Relaxed structures from a DFT study of the aqueous equilibrium [Ge(C6H6O7)(OH)2(H2O)2] ⇌ [Ge(C6H5O7)(OH)2(H2O)]⁻ + H2O + H⁺; ligand, in any protonation state: citrate

They can include metastable forms and fragments. Learned potentials proposed many of the starting structures.

A dissolved species (6 C, 1 Ge, 10 H and 10 O atoms, singlet), relaxed in B3LYP-D4 in a continuum of water:
27
pbc="F F F"
Ge -1.6 1.574 0.545
O -0.327 0.836 -0.485
C 0.497 -0.277 -0.221
C 0.158 -1.415 -1.203
C -1.225 -1.995 -1.066
O -1.892 -1.984 -0.045
O -1.641 -2.576 -2.188
C 1.959 0.14 -0.485
C 2.44 1.251 0.419
O 3.272 2.152 -0.11
O 2.141 1.336 1.594
C 0.309 -0.732 1.236
O -0.479 -0.181 1.984
O 1.058 -1.76 1.576
H 0.299 -1.044 -2.227
H 0.864 -2.252 -1.069
H 2.632 -0.718 -0.327
H 2.041 0.43 -1.541
O -3.014 0.524 0.787
O -2.161 2.913 -0.494
O -1.099 2.566 1.928
H -2.759 -0.412 0.67
H -2.614 2.595 -1.291
H -0.667 2.025 2.608
H 3.429 2 -1.059
H 0.895 -2.01 2.506
H -2.516 -2.987 -2.045

A dissolved species (6 C, 1 Ge, 8 H and 9 O atoms, singlet), relaxed in B3LYP-D4 in a continuum of water:
24
pbc="F F F"
Ge -0.703 1.029 -1.653
O 0.139 1.066 -0.083
C 0.325 -0.245 0.463
C -0.481 -0.383 1.761
C -1.965 -0.194 1.586
O -2.531 -0.129 0.508
O -2.61 -0.119 2.745
C 1.82 -0.43 0.793
C 2.748 -0.085 -0.347
O 2.475 -0.762 -1.463
O 3.662 0.714 -0.266
C -0.147 -1.307 -0.574
O -0.617 -0.803 -1.71
O -0.091 -2.498 -0.36
H -0.316 -1.378 2.205
H -0.115 0.352 2.492
H 2.074 0.215 1.643
H 1.998 -1.476 1.086
O 0.276 1.738 -2.918
O -2.336 1.658 -1.745
H -3.569 -0.015 2.586
H 3.084 -0.496 -2.178
H -0.241 2.275 -3.543
H -2.877 1.275 -1.028

A dissolved species (6 C, 1 Ge, 10 H and 10 O atoms, singlet), relaxed in B3LYP-D4 in a continuum of water:
27
pbc="F F F"
Ge -1.755 1.418 0.549
O -0.571 0.729 -0.609
C 0.359 -0.311 -0.439
C 0.076 -1.415 -1.501
C -1.344 -1.938 -1.447
O -2.273 -1.409 -2.026
O -1.581 -3.027 -0.705
C 1.774 0.236 -0.687
C 2.218 1.263 0.322
O 3.23 2.003 -0.119
O 1.739 1.397 1.436
C 0.232 -0.912 0.972
O -0.685 -0.607 1.714
O 1.154 -1.805 1.26
H 0.221 -0.952 -2.486
H 0.8 -2.232 -1.381
H 2.513 -0.581 -0.664
H 1.812 0.672 -1.695
O -2.572 2.647 -0.449
O -0.96 2.277 1.888
O -3.191 0.468 0.97
H -1.976 3.366 -0.712
H -0.021 2.007 1.939
H -2.948 -0.331 1.465
H 3.516 2.627 0.577
H 1.004 -2.177 2.151
H -0.772 -3.411 -0.322

A dissolved species (6 C, 1 Ge, 10 H and 10 O atoms, singlet), relaxed in B3LYP-D4 in a continuum of water:
27
pbc="F F F"
Ge -1.603 1.504 0.796
O -0.387 0.857 -0.356
C 0.441 -0.277 -0.24
C 0.04 -1.32 -1.303
C -1.336 -1.916 -1.13
O -1.922 -1.988 -0.064
O -1.907 -2.432 -2.217
C 1.89 0.159 -0.543
C 2.415 1.19 0.431
O 3.166 2.177 -0.063
O 2.216 1.139 1.629
C 0.33 -0.863 1.178
O -0.402 -0.373 2.019
O 1.081 -1.926 1.376
H 0.122 -0.847 -2.293
H 0.752 -2.162 -1.294
H 2.567 -0.708 -0.489
H 1.921 0.538 -1.573
O -1.029 2.372 2.232
O -3.001 0.429 1.026
O -2.208 2.924 -0.098
H -0.573 1.773 2.845
H -2.754 -0.491 0.806
H -2.669 2.675 -0.914
H 3.247 2.135 -1.033
H 0.97 -2.257 2.289
H -1.366 -2.312 -3.018

A dissolved species (6 C, 1 Ge, 10 H and 10 O atoms, singlet), relaxed in B3LYP-D4 in a continuum of water:
27
pbc="F F F"
Ge -0.252 1.681 1.663
O 0.018 0.044 0.961
C -0.041 -0.025 -0.452
C -1.271 -0.869 -0.863
C -1.24 -2.295 -0.346
O -1.83 -2.647 0.662
O -0.54 -3.18 -1.048
C 1.34 -0.553 -0.924
C 1.442 -0.903 -2.386
O 0.824 -1.827 -2.904
O 2.288 -0.15 -3.068
C -0.251 1.396 -1.031
O -0.366 2.327 -0.125
O -0.298 1.597 -2.234
H -1.367 -0.874 -1.957
H -2.158 -0.382 -0.438
H 1.549 -1.475 -0.361
H 2.102 0.19 -0.659
O -1.891 2.225 2.071
O 1.108 2.741 2.076
O -0.013 0.653 3.459
H -0.074 -2.755 -1.823
H 2.326 -0.443 -4
H -2.138 2.035 2.991
H 1.45 2.592 2.973
H -0.269 1.117 4.277
H -0.446 -0.22 3.487

A dissolved species (6 C, 1 Ge, 10 H and 10 O atoms, singlet), relaxed in B3LYP-D4 in a continuum of water:
27
pbc="F F F"
Ge -1.556 -0.978 -0.559
O -0.128 0.094 -0.801
C 0.711 0.265 0.329
C 0.774 1.753 0.697
C -0.554 2.347 1.09
O -1.536 1.705 1.422
O -0.539 3.678 1.071
C 2.149 -0.204 -0.019
C 2.21 -1.632 -0.521
O 2.02 -1.94 -1.682
O 2.466 -2.597 0.37
C 0.151 -0.569 1.512
O -0.886 -1.296 1.205
O 0.678 -0.558 2.615
H 1.462 1.905 1.544
H 1.186 2.32 -0.15
H 2.518 0.443 -0.826
H 2.789 -0.072 0.863
O -1.999 -0.59 -2.553
O -1.564 -2.708 -0.937
O -3.113 -0.234 -0.146
H -1.402 4.024 1.373
H 2.641 -2.249 1.262
H -1.271 -0.762 -3.178
H -2.294 0.322 -2.725
H -1.95 -2.903 -1.806
H -2.964 0.434 0.549

A dissolved species (6 C, 1 Ge, 10 H and 10 O atoms, singlet), relaxed in B3LYP-D4 in a continuum of water:
27
pbc="F F F"
Ge 0.098 1.624 -0.532
O 0.506 0.278 0.692
C -0.135 -0.944 0.369
C -1.572 -0.935 0.925
C -2.361 0.284 0.552
O -1.9 1.289 -0.012
O -3.622 0.232 0.887
C 0.641 -2.118 0.984
C 2.118 -2.177 0.646
O 2.722 -3.224 0.487
O 2.76 -1.015 0.579
C -0.191 -1.048 -1.18
O -0.085 0.106 -1.768
O -0.352 -2.111 -1.765
H -2.135 -1.827 0.615
H -1.529 -0.952 2.027
H 0.58 -2.024 2.082
H 0.177 -3.07 0.705
O 0.325 2.89 0.735
O -0.421 2.755 -1.844
O 2.078 1.695 -1.063
H -4.084 1.063 0.651
H 2.098 -0.274 0.687
H 0.195 3.775 0.363
H -0.619 2.278 -2.664
H 2.379 0.947 -1.611
H 2.328 2.504 -1.545

A dissolved species (6 C, 1 Ge, 10 H and 10 O atoms, singlet), relaxed in B3LYP-D4 in a continuum of water:
27
pbc="F F F"
Ge -0.133 1.684 0.013
O -0.529 -0.111 -0.126
C 0.694 -0.832 -0.242
C 1.335 -0.971 1.154
C 1.468 0.303 1.98
O 0.896 1.417 1.577
O 2.099 0.278 3.031
C 0.409 -2.196 -0.882
C -0.691 -3.011 -0.224
O -0.666 -4.229 -0.178
O -1.737 -2.347 0.258
C 1.631 0.005 -1.15
O 1.327 1.278 -1.161
O 2.574 -0.475 -1.759
H 0.718 -1.655 1.758
H 2.333 -1.427 1.078
H 0.084 -2.037 -1.925
H 1.32 -2.805 -0.906
O -1.788 1.825 1.161
O -1.332 1.927 -1.647
O 0.078 3.456 0.106
H -2.047 2.585 -1.58
H -2.413 1.078 1.112
H -1.572 -1.366 0.179
H -2.305 2.647 1.078
H -1.74 1.095 -1.947
H -0.013 3.886 -0.759

A dissolved species (6 C, 1 Ge, 10 H and 10 O atoms, singlet), relaxed in B3LYP-D4 in a continuum of water:
27
pbc="F F F"
Ge 0.371 2.84 -1.884
O 0.192 -1.319 2.607
C 0.049 -0.912 1.255
C 1.241 0.046 0.999
C 1.213 0.734 -0.345
O 0.614 1.923 -0.32
O 1.68 0.259 -1.367
C 0.075 -2.105 0.289
C -1.004 -3.12 0.562
O -1.258 -3.904 -0.478
O -1.573 -3.238 1.637
C -1.278 -0.126 1.095
O -1.817 0.05 0.022
O -1.776 0.379 2.214
H 1.242 0.801 1.796
H 2.157 -0.555 1.062
H 0.008 -1.771 -0.754
H 1.042 -2.624 0.399
O -0.502 1.885 -3.079
O -0.763 4.134 -1.512
O 2.006 3.363 -2.305
H -0.401 -2.084 2.748
H -1.922 -4.579 -0.235
H -1.226 0.083 2.971
H -0.03 1.069 -3.316
H -0.368 4.838 -0.97
H 2.028 3.936 -3.091

A dissolved species (6 C, 1 Ge, 10 H and 10 O atoms, singlet), relaxed in B3LYP-D4 in a continuum of water:
27
pbc="F F F"
Ge -2.777 1.623 1.025
O 1.185 -0.178 1.396
C 1.033 -0.565 0.038
C 0.76 0.672 -0.837
C -0.318 1.549 -0.25
O -1.424 0.871 0.053
O -0.21 2.749 -0.067
C 2.307 -1.335 -0.404
C 2.27 -1.98 -1.771
O 2.209 -3.182 -1.952
O 2.349 -1.104 -2.774
C -0.161 -1.541 0.004
O -0.636 -1.926 1.179
O -0.608 -1.976 -1.037
H 1.681 1.262 -0.931
H 0.442 0.363 -1.843
H 2.495 -2.126 0.332
H 3.141 -0.617 -0.38
O -2.141 2.099 2.603
O -4.033 0.391 1.039
O -3.546 2.986 0.228
H 2.038 0.264 1.534
H 2.317 -1.575 -3.628
H -0.145 -1.463 1.891
H -1.536 1.435 2.978
H -3.75 -0.434 1.469
H -2.943 3.739 0.106

A dissolved species with 12 outer waters (6 C, 1 Ge, 34 H and 22 O atoms, singlet), relaxed in B3LYP-D4 in a continuum of water:
63
pbc="F F F"
Ge -0.279 2.135 0.128
O 0.19 0.394 -0.046
C 0.249 -0.109 -1.367
C -0.979 -1.023 -1.603
C -1.022 -2.207 -0.662
O -1.694 -2.211 0.366
O -0.299 -3.262 -0.972
C 1.639 -0.78 -1.526
C 1.824 -1.573 -2.795
O 1.21 -2.625 -3.003
O 2.683 -1.078 -3.645
C 0.144 1.075 -2.36
O -0.014 2.227 -1.796
O 0.213 0.904 -3.574
H -0.991 -1.375 -2.643
H -1.878 -0.42 -1.425
H 1.767 -1.474 -0.684
H 2.408 -0.002 -1.448
O -1.966 2.669 -0.064
O 0.982 3.382 0.365
O -0.404 1.771 2.05
H 0.258 -3.107 -1.801
H 2.635 -1.562 -4.546
H -2.556 2.405 0.692
H 1.227 3.47 1.3
H -0.819 2.545 2.555
H -0.988 0.952 2.226
O -1.617 3.786 3.183
H -1.715 4.474 2.47
H -1.244 4.235 3.957
O -1.463 -1.834 4.511
H -0.8 -1.438 5.097
H -0.962 -2.47 3.948
O 0.364 6.028 -0.255
H 1.003 6.59 0.209
H 0.672 5.107 -0.097
O -2.029 5.327 0.991
H -1.206 5.724 0.623
H -2.12 4.494 0.482
O -3.612 2.022 2.027
H -3.211 1.148 2.225
H -3.177 2.627 2.657
O 1.373 -1.11 2.044
H 0.938 -0.586 1.339
H 0.732 -1.822 2.265
O 2.288 -2.022 -6.009
H 2.244 -2.988 -6.084
H 1.344 -1.715 -5.986
O 3.279 -2.819 1.088
H 4.07 -2.725 1.639
H 2.648 -2.127 1.416
O 1.689 -4.987 1.662
H 2.101 -5.536 2.346
H 2.347 -4.274 1.468
O -2.012 -0.228 2.374
H -1.931 -0.847 1.617
H -1.845 -0.769 3.188
O -0.204 -1.021 -5.579
H -0.066 -0.394 -4.835
H -0.608 -0.489 -6.282
O -0.306 -3.326 2.547
H 0.36 -4.002 2.27
H -0.865 -3.152 1.762

A dissolved species with 12 outer waters (6 C, 1 Ge, 34 H and 22 O atoms, singlet), relaxed in B3LYP-D4 in a continuum of water:
63
pbc="F F F"
Ge -0.942 0.712 0.8
O 0.185 -0.067 -0.394
C 0.915 -1.245 -0.122
C 0.51 -2.353 -1.113
C -0.985 -2.577 -1.126
O -1.649 -2.67 -0.099
O -1.503 -2.66 -2.33
C 2.426 -0.95 -0.293
C 2.907 0.09 0.697
O 3 1.337 0.316
O 3.174 -0.225 1.858
C 0.604 -1.663 1.323
O -0.137 -0.927 1.993
O 1.149 -2.736 1.763
H 0.859 -2.076 -2.116
H 1 -3.297 -0.831
H 2.996 -1.873 -0.126
H 2.577 -0.615 -1.327
O -2.531 -0.112 0.937
O -1.418 2.103 -0.269
O -0.44 1.748 2.146
H -2.406 -1.079 0.905
H -1.859 1.802 -1.078
H 0.264 1.368 2.739
H 2.713 1.543 -0.654
H 0.933 -2.915 2.79
H -2.548 -2.595 -2.349
O -0.765 -1.308 -4.64
H -0.144 -1.759 -5.232
H -0.866 -1.899 -3.863
O 0.523 4.305 1.905
H 0.676 4.377 0.94
H 0.096 3.419 1.988
O 2.306 2.16 -1.991
H 1.723 2.894 -1.672
H 1.684 1.588 -2.499
O 1.63 1.08 3.75
H 2.265 0.648 3.139
H 1.968 2.005 3.859
O 2.434 3.705 3.768
H 3.332 3.785 3.413
H 1.837 4.002 3.034
O 0.724 -3.168 4.182
H 0.743 -2.301 4.681
H -0.161 -3.537 4.329
O -4.252 0.095 -1.222
H -3.625 0.086 -0.459
H -3.949 0.824 -1.785
O -3.978 -2.26 -2.601
H -3.929 -1.981 -3.55
H -4.119 -1.416 -2.099
O 0.525 3.929 -0.898
H -0.212 3.289 -0.72
H 0.14 4.618 -1.462
O 0.144 0.813 -3.027
H -0.083 0.091 -3.651
H 0.045 0.425 -2.131
O -3.513 -1.401 -5.184
H -3.703 -2.044 -5.885
H -2.53 -1.366 -5.128
O 0.774 -0.831 5.485
H 1.123 -0.094 4.922
H 1.342 -0.845 6.27

A dissolved species with 12 outer waters (6 C, 1 Ge, 36 H and 23 O atoms, singlet), relaxed in B3LYP-D4 in a continuum of water:
66
pbc="F F F"
Ge -0.27 1.589 0.76
O -0.156 0.035 -0.285
C 0.115 0.225 -1.649
C -0.979 -0.461 -2.509
C -1.038 -1.961 -2.358
O -1.857 -2.523 -1.628
O -0.182 -2.687 -3.041
C 1.572 -0.266 -1.913
C 1.989 -0.281 -3.36
O 1.533 -1.103 -4.165
O 2.861 0.629 -3.705
C 0.044 1.737 -1.984
O -0.135 2.504 -0.967
O 0.167 2.147 -3.14
H -0.82 -0.217 -3.567
H -1.947 -0.05 -2.201
H 1.644 -1.293 -1.53
H 2.253 0.365 -1.332
O -0.699 3.191 1.559
O 1.538 1.623 1.1
O -0.635 0.568 2.377
H 0.478 -2.113 -3.557
H 2.956 0.683 -4.723
H -0.007 3.418 2.216
H 1.735 2.243 1.833
H 0.136 0.178 2.89
H -1.423 -0.075 2.465
O -2.28 1.448 0.411
H -2.829 1.895 1.109
H -2.643 0.528 0.268
O 2.778 0.919 -6.271
H 1.81 1.139 -6.236
H 3.218 1.726 -6.578
O -3.309 -1.009 0.105
H -2.825 -1.568 -0.553
H -4.243 -1.038 -0.15
O -3.253 3.011 2.366
H -3.331 2.565 3.223
H -2.288 3.227 2.271
O 0.663 -2.365 0.805
H 0.338 -3.141 0.295
H 0.265 -1.561 0.393
O -2.513 -1.155 2.721
H -2.856 -1.291 1.808
H -1.914 -1.911 2.917
O 2.828 -0.719 1.612
H 2.258 -1.411 1.221
H 2.389 0.132 1.35
O 0.134 1.427 -5.824
H -0.374 0.613 -5.96
H 0.119 1.574 -4.852
O -0.455 -4.619 -0.422
H -1.112 -4.07 -0.899
H -0.961 -5.073 0.269
O -0.354 -2.792 3.262
H 0.025 -2.704 2.345
H -0.278 -3.729 3.495
O 1.242 -0.592 3.831
H 1.946 -0.703 3.142
H 0.772 -1.455 3.867
O 1.509 3.394 3.289
H 2.081 4.143 3.51
H 1.459 2.829 4.103
O 1.337 1.67 5.393
H 0.494 1.757 5.862
H 1.279 0.807 4.92

A dissolved species (6 C, 1 Ge, 9 H and 10 O atoms, charge -1, singlet), relaxed in B3LYP-D4 in a continuum of water:
26
pbc="F F F"
Ge -0.715 -0.953 -1.273
O -0.16 -0.607 0.49
C 0.087 0.783 0.653
C -1.248 1.524 0.84
C -2.328 1.258 -0.201
O -2.181 0.291 -1.066
O -3.347 1.951 -0.197
C 0.988 1.001 1.876
C 2.279 0.206 1.879
O 3.318 0.624 2.365
O 2.222 -1.016 1.36
C 0.765 1.284 -0.65
O 1.449 2.302 -0.69
O 0.506 0.538 -1.68
H -1.087 2.61 0.892
H -1.674 1.216 1.809
H 1.227 2.064 1.996
H 0.426 0.682 2.771
O -1.629 -2.467 -0.843
O -0.943 -1.117 -3.068
O 1.061 -2.149 -1.4
H 1.305 -1.156 0.973
H -1.653 -2.59 0.118
H 1.858 -1.62 -1.581
H -1.542 -1.855 -3.254
H 1.014 -2.804 -2.118

A dissolved species (6 C, 1 Ge, 9 H and 10 O atoms, charge -1, singlet), relaxed in B3LYP-D4 in a continuum of water:
26
pbc="F F F"
Ge 0.452 -0.921 -1.893
O 0.107 0.299 -0.579
C -0.112 -0.183 0.728
C -1.31 0.546 1.34
C -2.592 0.346 0.574
O -2.84 -0.611 -0.136
O -3.47 1.331 0.786
C 1.172 0.021 1.584
C 1.691 1.433 1.48
O 2.685 1.561 0.597
O 1.259 2.377 2.117
C -0.343 -1.714 0.669
O -0.076 -2.235 -0.478
O -0.695 -2.348 1.664
H -1.489 0.184 2.366
H -1.101 1.621 1.417
H 0.947 -0.192 2.637
H 1.946 -0.672 1.23
O -0.832 -1.693 -2.896
O 2.067 -1.731 -1.887
O 0.802 0.394 -3.139
H -4.304 1.134 0.317
H 2.969 2.494 0.555
H -0.904 -1.228 -3.745
H 2.636 -1.317 -2.554
H 1.336 1.105 -2.754

A dissolved species (6 C, 1 Ge, 7 H and 9 O atoms, charge -1, singlet), relaxed in B3LYP-D4 in a continuum of water:
23
pbc="F F F"
Ge -2.066 0.18 -0.145
O -0.465 0.194 0.786
C 0.6 0.43 -0.129
C 0.847 -0.844 -0.97
C -0.343 -1.476 -1.687
O -1.583 -1.128 -1.372
O -0.152 -2.336 -2.534
C 1.851 0.849 0.651
C 2.259 -0.082 1.78
O 3.423 -0.251 2.103
O 1.284 -0.678 2.459
C 0.126 1.563 -1.066
O -1.17 1.623 -1.146
O 0.895 2.287 -1.686
H 1.623 -0.658 -1.725
H 1.234 -1.632 -0.303
H 2.706 0.964 -0.026
H 1.663 1.829 1.12
O -3.571 0.934 -0.769
O -2.925 -0.694 1.185
H 0.405 -0.462 2.038
H -4.343 0.542 -0.331
H -2.298 -1.154 1.765

A dissolved species (6 C, 1 Ge, 11 H and 11 O atoms, charge -1, singlet), relaxed in B3LYP-D4 in a continuum of water:
29
pbc="F F F"
Ge -0.707 -0.833 1.47
O -0.453 -0.492 -0.376
C 0.696 0.029 -1.008
C 1.345 1.156 -0.179
C 1.796 0.739 1.206
O 1.023 -0.052 1.894
O 2.859 1.152 1.676
C 0.265 0.571 -2.396
C -0.919 1.52 -2.388
O -0.994 2.491 -3.124
O -1.92 1.205 -1.578
C 1.768 -1.064 -1.282
O 1.67 -2.225 -0.684
O 2.694 -0.831 -2.048
H 2.202 1.576 -0.719
H 0.601 1.958 -0.049
H 1.106 1.067 -2.892
H -0.043 -0.283 -3.023
O -2.467 -1.234 1.124
O -0.947 -0.866 3.288
O -1.323 1.295 1.596
O 0.033 -2.528 1.226
H -1.605 0.437 -1.006
H -2.607 -1.382 0.177
H -1.829 -1.22 3.48
H -2.094 1.498 1.038
H -1.609 1.476 2.507
H 0.954 -2.326 0.057
H 0.506 -2.835 2.015

A dissolved species with 12 outer waters (6 C, 1 Ge, 33 H and 22 O atoms, charge -1, singlet), relaxed in B3LYP-D4 in a continuum of water:
62
pbc="F F F"
Ge -0.802 -0.438 -0.163
O -0.309 -0.571 1.669
C -0.027 0.714 2.206
C -1.341 1.423 2.574
C -2.406 1.452 1.491
O -2.259 0.781 0.401
O -3.435 2.125 1.688
C 0.857 0.564 3.451
C 2.123 -0.244 3.255
O 3.165 -0.01 3.841
O 2.037 -1.285 2.428
C 0.688 1.515 1.09
O 1.432 2.466 1.333
O 0.416 1.099 -0.102
H -1.15 2.457 2.895
H -1.788 0.899 3.434
H 1.125 1.547 3.856
H 0.269 0.035 4.219
O -1.891 -1.902 -0.122
O -1.159 -0.007 -1.918
O 0.77 -1.499 -0.642
H 1.13 -1.282 1.99
H -2.124 -2.161 0.793
H 1.647 -1.009 -0.811
H -2.09 -0.19 -2.122
H 0.662 -2.21 -1.343
O -2.237 -2.2 2.717
H -1.48 -1.589 2.563
H -1.842 -2.997 3.102
O -0.589 2.543 -2.757
H -0.815 1.633 -2.443
H -1.079 2.651 -3.585
O -2.125 -3.79 -2.006
H -2.385 -4.62 -1.578
H -2.098 -3.114 -1.276
O 3.091 -0.432 -1.061
H 3.661 -0.931 -0.427
H 3.213 0.532 -0.855
O 0.221 -1.069 -4.059
H -0.264 -0.642 -3.312
H 0.377 -1.974 -3.719
O 4.384 -1.858 0.893
H 3.619 -1.799 1.5
H 4.468 -2.802 0.686
O 2.767 -0.05 -3.82
H 2.997 -0.302 -2.9
H 1.858 -0.418 -3.949
O 2.162 2.59 -3.176
H 2.374 1.675 -3.481
H 1.185 2.586 -3.042
O 3.373 2.27 -0.724
H 2.921 2.479 -1.58
H 2.713 2.485 -0.031
O 0.475 -3.368 -2.49
H 1.051 -4.144 -2.424
H -0.458 -3.688 -2.354
O -5.351 1.993 -0.314
H -4.961 1.464 -1.026
H -4.65 2.022 0.379
O -3.784 3.57 4.025
H -4.663 3.968 3.943
H -3.665 3.057 3.192

A dissolved species with 12 outer waters (6 C, 1 Ge, 33 H and 22 O atoms, charge -1, singlet), relaxed in B3LYP-D4 in a continuum of water:
62
pbc="F F F"
Ge 0.557 -1.339 -0.999
O 0.026 -0.199 0.34
C -0.205 -0.767 1.617
C -1.43 -0.099 2.257
C -2.622 -0.097 1.334
O -2.95 -1.074 0.668
O -3.266 1.053 1.305
C 1.056 -0.599 2.519
C 1.6 0.804 2.413
O 2.591 0.915 1.551
O 1.143 1.751 3.046
C -0.399 -2.29 1.441
O -0.079 -2.726 0.275
O -0.768 -3.011 2.372
H -1.708 -0.645 3.171
H -1.187 0.929 2.545
H 0.783 -0.807 3.561
H 1.827 -1.307 2.195
O -0.44 -2.248 -2.204
O 2.233 -1.938 -0.799
O 0.796 0.045 -2.195
H -4.061 1.053 0.666
H 2.845 1.873 1.372
H -0.367 -1.815 -3.069
H 2.899 -1.4 -1.298
H 1.402 0.754 -1.882
O -0.895 -2.446 5.088
H -0.87 -2.6 4.116
H -1.545 -3.084 5.419
O -0.924 2.396 -0.181
H -1.762 2.347 0.309
H -0.507 1.518 -0.016
O 0.598 4.038 1.466
H 0.042 3.539 0.82
H 0.732 3.385 2.183
O 2.733 1.978 -1.686
H 2.767 2.598 -2.43
H 2.891 2.524 -0.88
O 3.061 3.346 0.675
H 2.198 3.782 0.92
H 3.775 3.941 0.951
O -5.249 1.16 -0.391
H -4.822 0.67 -1.138
H -5.366 2.07 -0.705
O 4.053 -0.439 -2.23
H 3.723 0.454 -1.984
H 3.612 -0.604 -3.092
O 3.052 -3.566 1.251
H 2.744 -2.975 0.523
H 2.271 -3.681 1.811
O -3.708 -0.445 -1.957
H -2.955 0.119 -2.268
H -3.433 -0.736 -1.061
O -1.634 1.222 -2.698
H -1.577 1.808 -1.916
H -0.77 0.745 -2.643
O -3.043 -3.17 -2.55
H -3.437 -2.277 -2.48
H -2.098 -2.988 -2.359
O 2.235 -0.818 -4.36
H 1.626 -0.484 -3.655
H 2.21 -0.146 -5.057
